Relaxed structures: R-3 BaSnF6(11-20) on F-43m AlP(110)

4 cells of BaSnF6(11-20) on 6 of AlP(110), with [1-10-4] along [001]; the film is strained by +3.2% and −0.8% in the plane and −0.6% along its normal. The learned potential PET-MAD placed the film on the substrate, for up to three pairs of terminations. DFT then relaxed up to 6 Å on each side of the interface, with the rest of the substrate held and the rest of the film rigid, and the same atoms of each slab alone.

The interface (60 Al, 20 Ba, 120 F, 60 P and 20 Sn atoms), relaxed in r2SCAN+rVV10:
280
Lattice="0 10.9272 0 -11.59 -5.4636 0 0 0 50.4" pbc="T T F"
P -7.732 1.223 6.713
P -3.868 1.223 6.713
P -0.005 1.223 6.713
P -7.732 6.686 6.713
P -3.868 6.686 6.713
P -0.005 6.686 6.713
Al -9.663 -3.137 7.321
Al -9.663 2.326 7.321
Al -5.799 2.326 7.321
Al -1.936 2.326 7.321
Al -5.799 7.79 7.321
Al -1.936 7.79 7.321
Al -7.728 0.003 8.735
Al -3.864 0.003 8.735
Al -0.001 0.003 8.735
Al -7.728 5.466 8.735
Al -3.864 5.467 8.735
Al -0.001 5.466 8.735
P -9.66 -1.365 8.83
P -5.797 -1.365 8.83
P -9.66 4.099 8.83
P -5.797 4.099 8.83
P -1.934 4.099 8.83
P -1.934 9.562 8.83
P -7.727 1.342 10.729
P -3.863 1.342 10.729
P 0 1.342 10.729
P -7.727 6.806 10.729
P -3.863 6.805 10.729
P 0 6.805 10.729
Al -9.657 -2.747 10.767
Al -9.657 2.717 10.767
Al -5.794 2.717 10.767
Al -1.93 2.717 10.767
Al -5.794 8.181 10.767
Al -1.93 8.181 10.767
P -9.658 -1.366 12.675
P -5.795 -1.366 12.675
Al -7.727 0 12.675
Al -3.863 0 12.675
Al 0 0 12.675
P -9.658 4.098 12.675
P -5.795 4.098 12.675
P -1.932 4.098 12.675
Al -7.727 5.464 12.675
Al -3.863 5.464 12.675
Al 0 5.464 12.675
P -1.932 9.561 12.675
Al -9.658 -2.732 14.607
Al -5.795 -2.732 14.607
P -7.727 1.366 14.607
P -3.863 1.366 14.607
P 0 1.366 14.607
Al -9.658 2.732 14.607
Al -5.795 2.732 14.607
Al -1.932 2.732 14.607
P -7.727 6.83 14.607
P -3.863 6.83 14.607
P 0 6.83 14.607
Al -1.932 8.195 14.607
P -9.658 -1.366 16.538
P -5.795 -1.366 16.538
Al -7.727 0 16.538
Al -3.863 0 16.538
Al 0 0 16.538
P -9.658 4.098 16.538
P -5.795 4.098 16.538
P -1.932 4.098 16.538
Al -7.727 5.464 16.538
Al -3.863 5.464 16.538
Al 0 5.464 16.538
P -1.932 9.561 16.538
Al -9.658 -2.732 18.47
Al -5.795 -2.732 18.47
P -7.727 1.366 18.47
P -3.863 1.366 18.47
P 0 1.366 18.47
Al -9.658 2.732 18.47
Al -5.795 2.732 18.47
Al -1.932 2.732 18.47
P -7.727 6.83 18.47
P -3.863 6.83 18.47
P 0 6.83 18.47
Al -1.932 8.195 18.47
P -9.638 -1.365 20.408
P -5.799 -1.38 20.392
Al -11.558 0 20.381
Al -7.725 0.026 20.43
Al -3.874 -0.015 20.367
P -5.795 4.095 20.411
P -1.92 4.111 20.41
Al -11.588 5.436 20.385
Al -7.735 5.449 20.381
Al -3.862 5.466 20.425
P -1.942 9.537 20.429
P -9.66 4.067 20.462
P -11.531 -4.064 22.265
P -11.589 1.375 22.298
P -3.897 1.419 22.276
Al -1.904 2.651 22.27
P -7.729 6.821 22.273
Al -5.78 8.158 22.327
Al -9.604 -2.658 22.407
P -7.738 1.401 22.401
Al -5.83 2.795 22.4
P -3.827 6.771 22.418
Al -1.929 8.2 22.417
Al -9.681 2.736 22.461
Al -3.908 -0.374 23.728
Al -7.66 -0.203 24.128
Al -11.447 -0.101 24.102
Al -0.179 0.042 24.132
P -1.857 4.016 24.232
Al -7.657 5.468 24.184
P -5.778 -1.524 24.252
Al -3.923 5.279 24.267
P -9.603 -1.472 24.423
P -5.843 3.994 24.418
P -9.743 4.279 24.409
P -1.958 9.518 24.362
F -0.279 6.387 25.408
F -7.791 6.579 25.468
F -0.409 1.12 25.557
F -7.325 0.669 25.738
F -3.729 5.913 25.958
F -3.281 1.824 26.421
Sn -1.506 2.813 26.423
F -4.097 8.488 26.436
F -9.55 1.744 26.587
Sn -9.867 3.679 26.897
F -6.757 -1.932 27.014
F -11.307 -2.031 27.133
F -0.259 8.775 27.109
F -6.008 6.171 27.32
F -7.978 4.202 27.353
Ba -8.87 -3.366 27.495
F -9.023 -0.667 27.55
Ba -2.552 -0.693 27.572
Sn -7.137 -0.117 27.616
F -5.252 0.461 27.602
Ba -5.52 3.388 27.619
F -2.207 4.228 27.665
F -10.347 5.465 27.734
Sn -4.295 7.007 27.652
Ba -11.53 0.619 27.852
F -1.313 1.596 28.029
F -2.388 7.306 28.065
F -7.444 1.649 28.447
F -9.929 2.972 28.836
F -4.759 8.413 28.943
F -4.169 5.529 28.986
F -7.101 -0.938 29.394
F -4.024 2.811 29.768
F -7.081 6.921 29.772
F -1.169 9.688 29.81
F -9.86 0.161 29.851
F -9.664 -2.763 30.133
F -3.699 0.007 30.148
F -6.64 4.087 30.138
F -0.817 6.763 30.256
F -6.088 1.152 30.827
F -0.308 3.899 30.77
F -9.016 5.195 30.823
F -3.169 7.851 30.886
Ba -8.587 2.254 31.063
Ba -11.461 -4.638 31.283
Ba -5.678 -1.889 31.306
Sn -10.018 -1.181 31.287
Sn -4.23 1.538 31.274
Ba -2.817 4.964 31.274
Sn -7.137 5.641 31.261
Sn -1.327 8.368 31.285
F -8.172 -0.656 31.674
F -2.377 2.076 31.674
F -11.069 3.442 31.674
F -5.274 6.174 31.674
F -10.521 0.393 32.349
F -4.726 3.124 32.349
F -7.623 7.222 32.349
F -1.828 9.954 32.349
F -10.156 -2.499 32.756
F -4.361 0.233 32.756
F -7.258 4.331 32.756
F -1.463 7.063 32.756
F -6.986 1.478 33.408
F -1.191 4.21 33.408
F -9.883 5.575 33.408
F -4.088 8.307 33.408
F -6.625 -1.415 33.812
F -0.83 1.317 33.812
F -9.523 2.683 33.812
F -3.728 5.414 33.812
F -8.972 -0.359 34.486
F -3.177 2.373 34.486
F -6.075 6.471 34.486
F -0.28 9.203 34.486
Ba -8.571 -3.243 34.901
Ba -2.776 -0.512 34.901
Sn -7.122 0.172 34.9
Ba -11.469 0.854 34.901
Sn -1.327 2.904 34.9
Ba -5.674 3.586 34.901
Sn -10.02 4.27 34.9
Sn -4.225 7.002 34.9
F -11.069 -2.022 35.311
F -5.274 0.71 35.311
F -8.172 4.808 35.311
F -2.377 7.54 35.311
F -7.623 1.758 35.986
F -1.828 4.49 35.986
F -10.521 5.856 35.986
F -4.726 8.588 35.986
F -7.258 -1.133 36.393
F -1.463 1.599 36.393
F -10.156 2.965 36.393
F -4.361 5.697 36.393
F -9.883 0.112 37.045
F -4.088 2.844 37.045
F -6.986 6.941 37.045
F -1.191 9.673 37.045
F -9.523 -2.781 37.449
F -3.728 -0.049 37.449
F -6.625 4.048 37.449
F -0.83 6.78 37.449
F -6.075 1.007 38.122
F -0.28 3.739 38.122
F -8.972 5.105 38.122
F -3.177 7.837 38.122
Sn -10.017 -1.196 38.523
Sn -4.222 1.536 38.523
Sn -7.119 5.634 38.523
Sn -1.324 8.366 38.523
Ba -11.455 -4.62 38.597
Ba -5.66 -1.888 38.597
Ba -8.558 2.21 38.597
Ba -2.763 4.941 38.597
F -8.166 -0.696 38.964
F -2.371 2.036 38.964
F -11.064 3.402 38.964
F -5.269 6.133 38.964
F -10.54 0.381 39.608
F -4.745 3.112 39.608
F -7.642 7.21 39.608
F -1.847 9.942 39.608
F -10.128 -2.479 40.03
F -4.332 0.253 40.03
F -7.23 4.351 40.03
F -1.435 7.083 40.03
F -6.953 1.447 40.786
F -1.158 4.179 40.786
F -9.851 5.545 40.786
F -4.056 8.277 40.786
F -6.637 -1.357 41.119
F -0.842 1.375 41.119
F -9.534 2.741 41.119
F -3.739 5.473 41.119
F -9.005 -0.164 41.896
F -3.21 2.568 41.896
F -6.107 6.666 41.896
F -0.312 9.398 41.896
Ba -8.589 -3.226 42.115
Ba -2.794 -0.494 42.115
Ba -11.486 0.872 42.115
Ba -5.691 3.604 42.115
Sn -7.086 0.168 42.327
Sn -1.291 2.899 42.327
Sn -9.983 4.265 42.327
Sn -4.188 6.997 42.327
F -10.966 -2.174 42.705
F -5.171 0.558 42.705
F -8.069 4.656 42.705
F -2.274 7.388 42.705
F -7.394 1.787 43.386
F -1.599 4.519 43.386
F -10.291 5.885 43.386
F -4.497 8.617 43.386
F -7.389 -1.239 43.66
F -1.594 1.493 43.66
F -10.287 2.859 43.66
F -4.492 5.591 43.66

The strained slab of R-3 BaSnF6(11-20) alone (20 Ba, 120 F and 20 Sn atoms), relaxed in r2SCAN+rVV10:
160
Lattice="0 10.9272 0 -11.59 -5.4636 0 0 0 30.72" pbc="T T F"
F -6.846 1.591 6.629
F -1.05 4.323 6.629
F -9.742 5.689 6.629
F -3.947 8.421 6.629
F -6.825 -1.427 6.908
F -1.03 1.305 6.908
F -9.724 2.671 6.908
F -3.929 5.402 6.908
F -9.048 -0.196 7.59
F -3.253 2.536 7.59
F -6.151 6.636 7.59
F -0.356 9.367 7.59
Sn -7.138 0.189 7.965
Sn -1.343 2.921 7.965
Sn -10.036 4.287 7.965
Sn -4.241 7.018 7.965
Ba -8.539 -3.249 8.154
Ba -2.744 -0.517 8.154
Ba -11.437 0.848 8.154
Ba -5.642 3.58 8.154
F -11.014 -2.209 8.376
F -5.219 0.523 8.376
F -8.116 4.619 8.376
F -2.321 7.351 8.376
F -7.583 1.715 9.164
F -1.788 4.447 9.164
F -10.479 5.813 9.164
F -4.684 8.545 9.164
F -7.273 -1.093 9.495
F -1.478 1.639 9.495
F -10.171 3.005 9.495
F -4.376 5.737 9.495
F -9.899 0.103 10.236
F -4.104 2.835 10.236
F -7.002 6.933 10.236
F -1.207 9.664 10.236
F -9.478 -2.751 10.654
F -3.683 -0.019 10.654
F -6.58 4.078 10.654
F -0.785 6.81 10.654
F -6.058 1.054 11.31
F -0.263 3.786 11.31
F -8.955 5.151 11.311
F -3.16 7.883 11.31
Ba -11.463 -4.587 11.68
Ba -5.668 -1.855 11.68
Sn -10.002 -1.18 11.743
Sn -4.207 1.552 11.743
Ba -8.565 2.243 11.68
Ba -2.77 4.975 11.68
Sn -7.105 5.65 11.743
Sn -1.31 8.382 11.743
F -8.152 -0.644 12.135
F -2.357 2.088 12.135
F -11.05 3.454 12.135
F -5.255 6.186 12.135
F -10.501 0.404 12.81
F -4.706 3.136 12.81
F -7.603 7.234 12.81
F -1.808 9.966 12.81
F -10.136 -2.487 13.216
F -4.341 0.245 13.216
F -7.239 4.342 13.216
F -1.444 7.074 13.216
F -6.966 1.489 13.869
F -1.171 4.221 13.869
F -9.864 5.587 13.869
F -4.069 8.319 13.869
F -6.605 -1.404 14.272
F -0.81 1.328 14.272
F -9.503 2.694 14.272
F -3.708 5.426 14.272
F -8.953 -0.347 14.946
F -3.158 2.385 14.946
F -6.055 6.482 14.946
F -0.26 9.214 14.946
Ba -8.552 -3.232 15.362
Ba -2.757 -0.5 15.362
Sn -7.103 0.184 15.36
Ba -11.449 0.866 15.362
Sn -1.308 2.916 15.36
Ba -5.654 3.598 15.362
Sn -10 4.282 15.36
Sn -4.205 7.013 15.36
F -11.05 -2.01 15.772
F -5.255 0.722 15.772
F -8.152 4.82 15.772
F -2.357 7.551 15.772
F -7.603 1.77 16.447
F -1.808 4.502 16.447
F -10.501 5.868 16.447
F -4.706 8.6 16.447
F -7.239 -1.121 16.853
F -1.444 1.611 16.853
F -10.136 2.977 16.853
F -4.341 5.708 16.853
F -9.864 0.124 17.506
F -4.069 2.855 17.506
F -6.966 6.953 17.506
F -1.171 9.685 17.506
F -9.503 -2.769 17.909
F -3.708 -0.038 17.909
F -6.605 4.06 17.909
F -0.81 6.792 17.909
F -6.055 1.019 18.583
F -0.26 3.751 18.583
F -8.953 5.117 18.583
F -3.158 7.848 18.583
Sn -9.997 -1.184 18.983
Sn -4.202 1.548 18.983
Sn -7.1 5.646 18.983
Sn -1.305 8.377 18.983
Ba -11.436 -4.608 19.058
Ba -5.641 -1.876 19.058
Ba -8.538 2.221 19.058
Ba -2.743 4.953 19.058
F -8.146 -0.684 19.424
F -2.352 2.047 19.424
F -11.044 3.413 19.424
F -5.249 6.145 19.424
F -10.52 0.392 20.069
F -4.725 3.124 20.069
F -7.622 7.222 20.069
F -1.827 9.953 20.069
F -10.108 -2.467 20.491
F -4.313 0.265 20.491
F -7.21 4.362 20.491
F -1.415 7.094 20.491
F -6.933 1.459 21.247
F -1.138 4.191 21.247
F -9.831 5.557 21.247
F -4.036 8.289 21.247
F -6.617 -1.345 21.579
F -0.822 1.387 21.579
F -9.515 2.753 21.579
F -3.72 5.485 21.579
F -8.985 -0.152 22.356
F -3.19 2.58 22.356
F -6.088 6.678 22.356
F -0.293 9.409 22.356
Ba -8.569 -3.214 22.576
Ba -2.774 -0.482 22.576
Ba -11.467 0.884 22.576
Ba -5.671 3.616 22.576
Sn -7.066 0.179 22.788
Sn -1.271 2.911 22.788
Sn -9.963 4.277 22.788
Sn -4.168 7.009 22.788
F -10.947 -2.162 23.166
F -5.152 0.57 23.166
F -8.049 4.667 23.166
F -2.254 7.399 23.166
F -7.374 1.799 23.846
F -1.579 4.531 23.846
F -10.272 5.897 23.846
F -4.477 8.629 23.846
F -7.37 -1.227 24.121
F -1.575 1.504 24.121
F -10.267 2.87 24.121
F -4.472 5.602 24.121
